Relaxed structures: ZnO/Cd0.0625Zn0.9375O on ZnO(0001)

Each layer is strained to the substrate's lattice, and an alloy is one quasirandom cell.

A superlattice of the two layers (Cd2O48Zn46), relaxed in r2SCAN:
96
Lattice="6.456 0 0 -3.228 5.5911 0 0 0 31.5014" pbc="T T T"
O 3.228 3.727 0.619
O 1.629 0.923 0.675
O 4.827 0.923 0.675
O 0 3.745 0.675
Zn 0 1.864 1.265
Zn 3.228 1.878 1.301
Zn -1.626 4.652 1.301
Zn 1.626 4.652 1.301
O 0 1.864 3.245
O 3.228 1.871 3.268
O -1.62 4.656 3.268
O 1.62 4.656 3.268
Zn 1.61 0.934 3.889
Zn 4.845 0.934 3.889
Zn 0 3.723 3.889
Zn 3.228 3.727 3.919
O 1.613 0.932 5.862
O 4.843 0.932 5.862
O 0 3.726 5.862
O 3.228 3.727 5.885
Zn 0 1.864 6.501
Zn 3.228 1.858 6.503
Zn -1.609 4.662 6.503
Zn 1.609 4.662 6.503
O 0 1.864 8.471
O 3.228 1.859 8.473
O -1.61 4.661 8.473
O 1.61 4.661 8.473
Zn 1.612 0.933 9.108
Zn 4.844 0.933 9.108
Zn 0 3.725 9.108
Zn 3.228 3.727 9.091
O 1.611 0.934 11.079
O 4.845 0.934 11.079
O 0 3.723 11.079
O 3.228 3.727 11.055
Zn 0 1.864 11.729
Zn 3.228 1.872 11.698
Zn -1.621 4.655 11.698
Zn 1.621 4.655 11.698
O 0 1.864 13.705
O 3.228 1.882 13.664
O -1.63 4.65 13.664
O 1.63 4.65 13.665
Zn 1.632 0.922 14.291
Zn 4.824 0.922 14.291
Zn 0 3.748 14.291
Zn 3.228 3.727 14.347
O 1.723 0.869 16.248
O 4.734 0.869 16.248
O 0 3.853 16.248
O 3.228 3.727 16.339
Cd 0 1.864 17.049
Zn 3.228 1.861 16.973
Zn -1.611 4.661 16.973
Zn 1.612 4.661 16.973
O 3.228 1.857 18.961
O -1.608 4.663 18.961
O 1.608 4.663 18.961
O 0 1.864 19.215
Zn 3.228 3.727 19.596
Zn 1.647 0.913 19.677
Zn 4.809 0.913 19.677
Zn 0 3.766 19.677
O 1.627 0.925 21.644
O 4.83 0.925 21.644
O 0 3.742 21.644
O 3.228 3.727 21.571
Zn 0 1.864 22.245
Zn 3.228 1.884 22.263
Zn -1.631 4.649 22.263
Zn 1.631 4.649 22.263
O 0 1.864 24.234
O 3.228 1.885 24.224
O -1.632 4.648 24.224
O 1.632 4.649 24.224
Zn 1.626 0.925 24.839
Zn 4.83 0.925 24.839
Zn 0 3.741 24.839
Zn 3.228 3.727 24.91
O 1.722 0.869 26.792
O 4.734 0.87 26.792
O 0 3.852 26.792
O 3.228 3.727 26.891
Zn 3.228 1.859 27.516
Zn -1.61 4.661 27.516
Zn 1.61 4.662 27.516
Cd 0 1.864 27.592
O 3.228 1.86 29.502
O -1.611 4.661 29.502
O 1.611 4.661 29.502
O 0 1.864 29.756
Zn 3.228 3.727 30.144
Zn 1.648 0.912 30.209
Zn 4.808 0.912 30.209
Zn 0 3.767 30.209

A superlattice of the two layers (CdO48Zn47), relaxed in r2SCAN:
96
Lattice="6.456 0 0 -3.228 5.5911 0 0 0 31.5014" pbc="T T T"
O 0 1.864 0.627
O 3.228 1.869 0.657
O -1.619 4.657 0.658
O 1.618 4.657 0.657
Zn 1.608 0.935 1.285
Zn 4.847 0.935 1.285
Zn 0 3.721 1.285
Zn 3.228 3.727 1.309
O 1.613 0.932 3.263
O 4.843 0.932 3.263
O 0 3.726 3.263
O 3.228 3.727 3.281
Zn 0 1.864 3.91
Zn 3.228 1.859 3.91
Zn -1.611 4.661 3.91
Zn 1.61 4.661 3.91
O 0 1.863 5.885
O 3.228 1.862 5.885
O -1.613 4.66 5.885
O 1.613 4.66 5.885
Zn 1.614 0.932 6.525
Zn 4.842 0.932 6.525
Zn 0 3.727 6.525
Zn 3.228 3.727 6.521
O 1.614 0.932 8.501
O 4.843 0.932 8.501
O 0 3.727 8.501
O 3.228 3.727 8.498
Zn 0 1.863 9.143
Zn 3.228 1.864 9.14
Zn -1.615 4.659 9.14
Zn 1.615 4.658 9.14
O 0 1.864 11.117
O 3.228 1.864 11.114
O -1.614 4.659 11.114
O 1.615 4.659 11.114
Zn 1.615 0.931 11.751
Zn 4.841 0.931 11.751
Zn 0 3.729 11.751
Zn 3.228 3.727 11.754
O 1.615 0.931 13.725
O 4.841 0.931 13.725
O 0 3.729 13.725
O 3.228 3.727 13.728
Zn 0 1.864 14.357
Zn 3.228 1.863 14.366
Zn -1.613 4.66 14.366
Zn 1.613 4.66 14.366
O 0 1.864 16.331
O 3.228 1.861 16.34
O -1.611 4.661 16.339
O 1.612 4.661 16.339
Zn 1.611 0.934 16.976
Zn 4.846 0.934 16.976
Zn 0 3.724 16.976
Zn 3.228 3.728 16.964
O 1.611 0.934 18.95
O 4.845 0.934 18.95
O 0 3.724 18.95
O 3.228 3.728 18.93
Zn 0 1.864 19.598
Zn 3.228 1.871 19.572
Zn -1.62 4.656 19.572
Zn 1.621 4.656 19.572
O 3.228 1.881 21.542
O -1.629 4.651 21.542
O 1.629 4.651 21.542
O 0 1.864 21.579
Zn 1.63 0.923 22.172
Zn 4.826 0.923 22.172
Zn 0 3.746 22.172
Zn 3.228 3.728 22.229
O 1.721 0.87 24.131
O 4.735 0.87 24.131
O 0 3.851 24.131
O 3.228 3.727 24.221
Cd 0 1.864 24.942
Zn 3.228 1.861 24.859
Zn -1.611 4.661 24.859
Zn 1.611 4.661 24.859
O 3.228 1.86 26.854
O -1.611 4.661 26.854
O 1.611 4.661 26.854
O 0 1.864 27.112
Zn 3.228 3.727 27.506
Zn 1.649 0.912 27.572
Zn 4.806 0.911 27.572
Zn 0 3.768 27.572
O 1.629 0.923 29.546
O 4.826 0.923 29.546
O 0 3.746 29.546
O 3.228 3.727 29.494
Zn 0 1.864 30.138
Zn 3.228 1.877 30.187
Zn -1.625 4.653 30.187
Zn 1.625 4.653 30.187
